Relaxed surfaces of BiAs (C2/m)

Miller indices refer to the conventional cell with roughly a = 12.0 Å, b = 4.1 Å, c = 4.7 Å, beta = 92.0°. A slab's termination, or an adsorbate's site, needn't be the most stable one. Unless it was free, the lattice is the bulk crystal's, which may come from another functional.

A (100) slab (6 As and 6 Bi atoms), relaxed in r2SCAN+rVV10:
12
Lattice="4.1266 0 0 0 4.5961 0 0 0 29.546" pbc="T T F"
Bi 0 3.779 7.233
As 2.063 1.932 7.59
As 2.063 1.685 10.006
Bi 0 4.42 10.24
Bi 2.063 3.507 13.258
As 0 1.653 13.562
As 0 1.435 15.984
Bi 2.063 4.177 16.288
Bi 0 3.265 19.306
As 2.063 1.403 19.54
As 2.063 1.156 21.956
Bi 0 3.906 22.313
